Relaxed structures: P63/mmc Zr2N2S(0001) on P42/mnm CoF2(100)

5 cells of Zr2N2S(0001) on 4 of CoF2(100), with [1-100] along [001]; the film is strained by +2.6% and +1.6% in the plane and −1.4% along its normal. The learned potential PET-MAD placed the film on the substrate, for up to three pairs of terminations. DFT then relaxed up to 6 Å on each side of the interface, with the rest of the substrate held and the rest of the film rigid, and the same atoms of each slab alone.

The interface (32 Co, 64 F, 40 N, 20 S and 40 Zr atoms), relaxed in r2SCAN+rVV10:
196
Lattice="-6.3578 0 0 -3.1789 -9.2633 0 0 0 57.6" pbc="T T F"
F -6.36 -7.568 7.081
F -3.182 -7.568 7.081
F -6.36 -2.936 7.081
F -3.182 -2.936 7.081
Co -7.949 -6.991 8.036
Co -4.77 -6.991 8.036
Co -4.77 -2.359 8.036
Co -1.591 -2.359 8.036
F -6.358 -5.931 8.913
F -3.179 -5.931 8.913
F -6.358 -1.3 8.913
F -3.179 -1.3 8.913
F -7.948 -8.301 9.533
F -4.769 -8.301 9.533
F -4.769 -3.67 9.533
F -1.59 -3.67 9.533
Co -6.358 -9.261 10.413
Co -3.18 -9.261 10.413
Co -6.358 -4.629 10.413
Co -3.179 -4.629 10.413
F -7.948 -5.559 11.312
F -4.77 -5.559 11.312
F -4.77 -0.928 11.312
F -1.591 -0.928 11.312
F -6.358 -7.87 11.848
F -3.179 -7.87 11.848
F -6.358 -3.239 11.848
F -3.179 -3.239 11.848
Co -7.947 -6.947 12.754
Co -4.768 -6.947 12.754
Co -4.768 -2.316 12.754
Co -1.589 -2.316 12.754
F -6.358 -6.037 13.664
F -3.179 -6.037 13.664
F -6.358 -1.405 13.664
F -3.179 -1.405 13.664
F -7.947 -8.353 14.16
F -4.768 -8.353 14.16
F -4.768 -3.721 14.16
F -1.589 -3.721 14.16
Co -6.358 -4.632 15.07
Co -3.179 -4.632 15.07
Co -3.179 0 15.07
Co 0 0 15.07
F -7.947 -5.542 15.98
F -4.768 -5.542 15.98
F -4.768 -0.91 15.98
F -1.589 -0.91 15.98
F -6.358 -7.858 16.475
F -3.179 -7.858 16.475
F -6.358 -3.226 16.475
F -3.179 -3.226 16.475
Co -7.947 -6.947 17.386
Co -4.768 -6.947 17.386
Co -4.768 -2.316 17.386
Co -1.589 -2.316 17.386
F -6.358 -6.037 18.296
F -3.179 -6.037 18.296
F -6.358 -1.405 18.296
F -3.179 -1.405 18.296
F -7.947 -8.353 18.791
F -4.768 -8.353 18.791
F -4.768 -3.721 18.791
F -1.589 -3.721 18.791
Co -6.358 -4.632 19.701
Co -3.179 -4.632 19.701
Co -3.179 0 19.701
Co 0 0 19.701
F -7.924 -5.591 20.633
F -4.797 -5.545 20.649
F -1.618 -0.89 20.589
F -4.741 -0.853 20.654
F -6.319 -3.037 20.925
F -3.186 -7.873 21.138
F -3.206 -3.28 21.143
F -6.327 -7.93 21.187
Co -1.531 -2.252 21.985
Co -7.963 -7.079 22.102
Co -4.743 -6.938 22.083
Co -4.831 -2.236 22.066
F -3.108 -5.947 22.904
F -6.403 -1.2 22.869
F -6.427 -6.386 23.14
F -7.543 -3.857 23.101
F -3.155 -1.999 23.191
F -5.022 -3.861 23.294
Co -3.131 -4.097 23.554
F -4.493 -8.075 23.7
F -7.979 -8.358 23.821
Co -0.084 -0.144 24.691
Co -6.228 -7.713 24.781
Co -6.412 -4.083 24.817
F -5.702 -2.096 25.133
F -5.263 -5.773 25.192
F -2.309 -0.451 25.175
F -2.203 -4.05 25.261
N -0.078 -0.122 26.721
N -6.5 -7.697 26.75
N -6.404 -4.021 26.858
N -3.23 -5.893 26.997
N -3.322 -2.195 27
Zr -2.267 -0.344 27.242
Zr -5.327 -5.852 27.325
Zr -5.36 -2.135 27.263
Zr -8.59 -7.661 27.426
Zr -2.24 -4.017 27.377
S -4.372 -7.739 29.201
S -7.473 -5.85 29.228
S -4.342 -4.022 29.226
S -1.121 -2.119 29.152
S -4.343 -0.283 29.184
Zr -8.571 -7.715 31.084
Zr -5.395 -5.86 31.079
Zr -2.216 -4.011 31.082
Zr -5.393 -2.155 31.072
Zr -2.213 -0.3 31.073
N -6.45 -7.718 31.501
N -3.266 -5.864 31.498
N -6.452 -3.998 31.498
N -3.264 -2.154 31.49
N -6.447 -0.304 31.496
N -8.579 -7.713 33.222
N -5.4 -5.861 33.222
N -2.221 -4.008 33.222
N -5.4 -2.155 33.222
N -2.221 -0.303 33.222
Zr -6.452 -7.712 33.642
Zr -3.273 -5.859 33.642
Zr -6.452 -4.007 33.642
Zr -3.273 -2.154 33.642
Zr -6.452 -0.301 33.642
S -4.337 -7.715 35.523
S -7.516 -5.862 35.523
S -4.337 -4.01 35.523
S -1.158 -2.157 35.523
S -4.337 -0.304 35.523
Zr -6.452 -7.715 37.403
Zr -3.273 -5.862 37.403
Zr -6.452 -4.01 37.403
Zr -3.273 -2.157 37.403
Zr -6.452 -0.304 37.403
N -8.576 -7.715 37.823
N -5.398 -5.863 37.823
N -2.219 -4.01 37.823
N -5.398 -2.158 37.823
N -2.219 -0.305 37.823
N -6.446 -7.715 39.556
N -3.267 -5.862 39.556
N -6.446 -4.01 39.556
N -3.267 -2.157 39.556
N -6.446 -0.304 39.556
Zr -8.571 -7.716 39.976
Zr -5.392 -5.863 39.976
Zr -2.213 -4.011 39.976
Zr -5.392 -2.158 39.976
Zr -2.213 -0.305 39.976
S -4.329 -7.714 41.856
S -7.507 -5.862 41.856
S -4.329 -4.009 41.856
S -1.15 -2.156 41.856
S -4.329 -0.304 41.856
Zr -8.572 -7.713 43.736
Zr -5.393 -5.86 43.736
Zr -2.214 -4.008 43.736
Zr -5.393 -2.155 43.736
Zr -2.214 -0.302 43.736
N -6.447 -7.712 44.156
N -3.268 -5.86 44.156
N -6.447 -4.007 44.156
N -3.268 -2.154 44.156
N -6.447 -0.302 44.156
N -8.579 -7.713 45.889
N -5.4 -5.861 45.889
N -2.221 -4.008 45.889
N -5.4 -2.155 45.889
N -2.221 -0.303 45.889
Zr -6.455 -7.712 46.296
Zr -3.276 -5.859 46.296
Zr -6.455 -4.006 46.296
Zr -3.276 -2.154 46.296
Zr -6.455 -0.301 46.296
S -4.337 -7.715 48.177
S -7.516 -5.862 48.177
S -4.337 -4.009 48.177
S -1.158 -2.157 48.177
S -4.337 -0.304 48.177
Zr -6.449 -7.716 50.036
Zr -3.27 -5.863 50.036
Zr -6.449 -4.011 50.036
Zr -3.27 -2.158 50.036
Zr -6.449 -0.305 50.036
N -8.57 -7.713 50.538
N -5.391 -5.861 50.538
N -2.213 -4.008 50.538
N -5.391 -2.155 50.538
N -2.213 -0.303 50.538

The strained slab of P63/mmc Zr2N2S(0001) alone (40 N, 20 S and 40 Zr atoms), relaxed in r2SCAN+rVV10:
100
Lattice="-6.3578 0 0 -3.1789 -9.2633 0 0 0 38.4" pbc="T T F"
N -6.442 -7.731 7.364
N -3.264 -5.878 7.364
N -6.442 -4.026 7.364
N -3.264 -2.173 7.364
N -6.442 -0.32 7.364
Zr -5.382 -5.878 7.85
Zr -2.203 -4.026 7.85
Zr -5.382 -2.173 7.85
Zr -2.203 -0.32 7.85
Zr -8.561 -7.731 7.85
S -4.323 -7.731 9.712
S -7.502 -5.878 9.712
S -4.323 -4.026 9.712
S -1.144 -2.173 9.712
S -4.323 -0.32 9.712
Zr -8.566 -7.731 11.586
Zr -5.387 -5.878 11.585
Zr -2.208 -4.026 11.585
Zr -5.387 -2.173 11.586
Zr -2.208 -0.32 11.586
N -6.441 -7.731 12.006
N -3.262 -5.878 12.006
N -6.441 -4.026 12.006
N -3.262 -2.173 12.006
N -6.441 -0.32 12.006
N -8.572 -7.731 13.73
N -5.393 -5.879 13.73
N -2.214 -4.026 13.73
N -5.393 -2.173 13.73
N -2.214 -0.321 13.73
Zr -6.445 -7.73 14.15
Zr -3.267 -5.877 14.15
Zr -6.445 -4.025 14.15
Zr -3.267 -2.172 14.15
Zr -6.445 -0.319 14.15
S -4.33 -7.733 16.031
S -7.509 -5.88 16.031
S -4.33 -4.027 16.031
S -1.151 -2.175 16.031
S -4.33 -0.322 16.031
Zr -6.445 -7.733 17.911
Zr -3.266 -5.88 17.911
Zr -6.445 -4.028 17.911
Zr -3.266 -2.175 17.911
Zr -6.445 -0.322 17.911
N -8.57 -7.733 18.331
N -5.391 -5.881 18.331
N -2.212 -4.028 18.331
N -5.391 -2.175 18.331
N -2.212 -0.323 18.331
N -6.439 -7.733 20.064
N -3.26 -5.88 20.064
N -6.439 -4.028 20.064
N -3.26 -2.175 20.064
N -6.439 -0.322 20.064
Zr -8.564 -7.734 20.484
Zr -5.385 -5.881 20.484
Zr -2.206 -4.029 20.484
Zr -5.385 -2.176 20.484
Zr -2.206 -0.323 20.484
S -4.322 -7.732 22.364
S -7.5 -5.88 22.364
S -4.322 -4.027 22.364
S -1.143 -2.174 22.364
S -4.322 -0.322 22.364
Zr -8.565 -7.731 24.243
Zr -5.386 -5.878 24.243
Zr -2.207 -4.025 24.243
Zr -5.386 -2.173 24.243
Zr -2.207 -0.32 24.243
N -6.44 -7.73 24.664
N -3.262 -5.878 24.664
N -6.44 -4.025 24.664
N -3.261 -2.172 24.664
N -6.44 -0.32 24.664
N -8.572 -7.731 26.397
N -5.393 -5.879 26.397
N -2.214 -4.026 26.397
N -5.393 -2.173 26.397
N -2.214 -0.321 26.397
Zr -6.448 -7.729 26.804
Zr -3.269 -5.877 26.804
Zr -6.448 -4.024 26.804
Zr -3.269 -2.171 26.804
Zr -6.448 -0.319 26.804
S -4.33 -7.732 28.685
S -7.509 -5.88 28.685
S -4.33 -4.027 28.685
S -1.151 -2.175 28.685
S -4.33 -0.322 28.685
Zr -6.442 -7.734 30.544
Zr -3.264 -5.881 30.544
Zr -6.442 -4.029 30.544
Zr -3.263 -2.176 30.544
Zr -6.442 -0.323 30.544
N -8.563 -7.731 31.046
N -5.385 -5.879 31.046
N -2.206 -4.026 31.046
N -5.385 -2.173 31.046
N -2.206 -0.321 31.046
